Relaxed point defects in Ag2GeSe2S (Cmc21)

Each is one defect in a periodic cell, named by the atoms that it adds and removes. Nearby atoms may have rearranged, and its site needn't be the most stable one. Unless it was free, the lattice is the bulk crystal's, which may come from another functional.

One interstitial Mg atom (Ag16Ge8MgS8Se16, charge +2), loosely relaxed in r2SCAN+rVV10:
49
Lattice="0 7.2202 -6.5637 0 7.2202 6.5637 12.0961 0 0" pbc="T T T"
S 6.1 8.213 -4.353
Se 4.106 4.991 -4.063
Se 8.022 4.986 -3.995
Se 2.052 8.551 -3.996
Se 10.175 8.583 -3.997
Ge 6.053 6.076 -3.459
Ag 1.743 6.041 -3.351
Ge 0.117 9.617 -3.371
Ag 4.403 9.707 -3.267
Ag 10.326 6.013 -3.243
Ag 7.72 9.752 -3.228
S 0.151 2.607 -1.119
S 6.005 6.304 -1.11
S 0.002 9.776 -1.047
Se 2.103 5.926 -0.764
Se 1.997 12.963 -0.789
Se 4.121 2.241 -0.671
Se 8.088 2.294 -0.719
Se 8.075 9.426 -0.673
Se 4.115 9.542 -0.687
Se 10.183 5.662 -0.629
Se 10.135 12.991 -0.649
Ge 0.215 4.751 -0.28
Ge 6.058 8.407 -0.156
Ag 10.605 1.028 -0.07
Ge 6.093 1.166 -0.118
Ge 0.036 11.922 -0.139
Ag 4.465 12.05 -0.079
Ag 1.773 0.994 -0.02
Ag 4.376 4.735 0.011
Ag 10.398 8.223 -0.024
Ag 1.788 8.399 0.022
Ag 7.692 11.908 -0.003
Ag 7.271 4.646 0.206
Mg 9.68 3.583 1.114
S 11.936 4.462 2.115
S 6.028 8.242 2.207
S 0.006 11.787 2.212
Se 4.043 4.988 2.591
Se 2.024 8.539 2.603
Se 10.152 8.589 2.565
Se 8.055 5.078 2.711
Ge 5.973 6.144 3.108
Ge 0.053 9.652 3.076
Ag 1.549 6.047 3.211
Ag 7.798 9.71 3.2
Ag 4.337 9.762 3.318
Ag 10.658 6.215 3.43
S 6.158 6.313 5.449

One interstitial Mg atom (Ag16Ge8MgS8Se16), loosely relaxed in r2SCAN+rVV10:
49
Lattice="0 7.2202 -6.5637 0 7.2202 6.5637 12.0961 0 0" pbc="T T T"
S 6.054 8.174 -4.416
Se 10.225 8.77 -4.066
Se 1.87 8.773 -4.019
Se 4.002 5.066 -3.788
Se 8.089 5.056 -3.819
Ag 4.319 9.715 -3.46
Ge 6.05 6.079 -3.39
Ag 7.785 9.695 -3.437
Ge 12.088 10.031 -3.334
Ag 1.509 6.343 -3.075
Ag 10.49 6.377 -3.017
S 12.086 2.211 -1.474
S 6.109 6.249 -1.036
S 12.06 9.841 -0.999
Se 7.971 2.234 -0.814
Ag 10.089 8.158 -0.751
Se 4.156 9.526 -0.836
Se 7.911 9.556 -0.806
Se 4.065 2.268 -0.745
Ag 1.92 8.201 -0.667
Se 1.792 5.556 -0.587
Se 10.306 5.524 -0.545
Se 2.049 12.966 -0.361
Se 10.011 12.976 -0.342
Ge 6.019 1.127 -0.213
Ge 6.036 8.352 -0.171
Ag 1.747 1.08 -0.059
Ag 10.286 1.097 -0.109
Ag 4.288 4.812 -0.085
Ag 7.814 4.719 0.011
Ge 12.08 11.962 -0.033
Ge 0.03 3.936 0.148
Ag 7.559 11.925 0.23
Ag 4.478 11.87 0.263
Mg 12.075 6.722 1.094
Se 1.923 8.44 2.132
Se 10.213 8.458 2.085
S 6.032 8.219 2.184
S 12.061 11.783 2.296
Se 4.075 5.026 2.532
Se 8.013 5.025 2.602
Ge 0.02 9.583 2.877
S 12.041 5.03 2.973
Ge 6.034 6.081 3.122
Ag 7.885 9.677 3.109
Ag 4.234 9.686 3.194
Ag 2.087 6.313 3.697
Ag 9.949 6.454 3.754
S 5.995 6.22 5.49

One interstitial Mg atom (Ag16Ge8MgS8Se16, charge +1, atomic moments summing to 0.7 μB), loosely relaxed in r2SCAN+rVV10:
49
Lattice="0 7.2202 -6.5637 0 7.2202 6.5637 12.0961 0 0" pbc="T T T"
S 6.048 8.163 -4.418
Se 1.928 8.623 -3.96
Se 10.172 8.666 -4.023
Se 4.012 5.034 -3.851
Se 8.086 5.044 -3.849
Ag 4.352 9.728 -3.457
Ge 6.047 6.069 -3.422
Ag 7.725 9.707 -3.41
Ge 0.01 9.777 -3.319
Ag 1.516 6.157 -3.149
Ag 10.45 6.315 -2.938
S 12.079 2.316 -1.317
S 6.094 6.261 -1.068
S 12.058 9.802 -0.983
Se 8.009 2.217 -0.804
Se 4.219 9.596 -0.842
Se 7.912 9.576 -0.794
Se 4.047 2.245 -0.718
Ag 10.076 8.215 -0.656
Se 1.864 5.772 -0.569
Se 10.04 12.973 -0.55
Se 2.005 12.948 -0.498
Se 10.248 5.601 -0.438
Ag 2.005 8.446 -0.371
Ge 6.034 1.146 -0.201
Ge 6.05 8.35 -0.167
Ag 4.345 4.771 -0.074
Ge 12.058 11.962 -0.059
Ag 1.727 1.056 0.009
Ag 10.308 1.064 -0.049
Ag 7.673 4.66 0.024
Ge 0.098 4.245 0.064
Ag 4.477 11.973 0.193
Ag 7.606 11.974 0.193
Mg 12.089 7.008 1.078
S 6.016 8.201 2.18
Se 10.18 8.492 2.196
Se 1.92 8.486 2.331
S 11.977 11.795 2.286
Se 4.058 5.02 2.529
S 12.079 4.738 2.592
Se 7.992 5.004 2.582
Ge 12.072 9.629 2.998
Ge 6.021 6.077 3.12
Ag 7.76 9.71 3.154
Ag 4.354 9.719 3.266
Ag 1.849 6.143 3.529
Ag 10.205 6.224 3.494
S 6.031 6.249 5.477
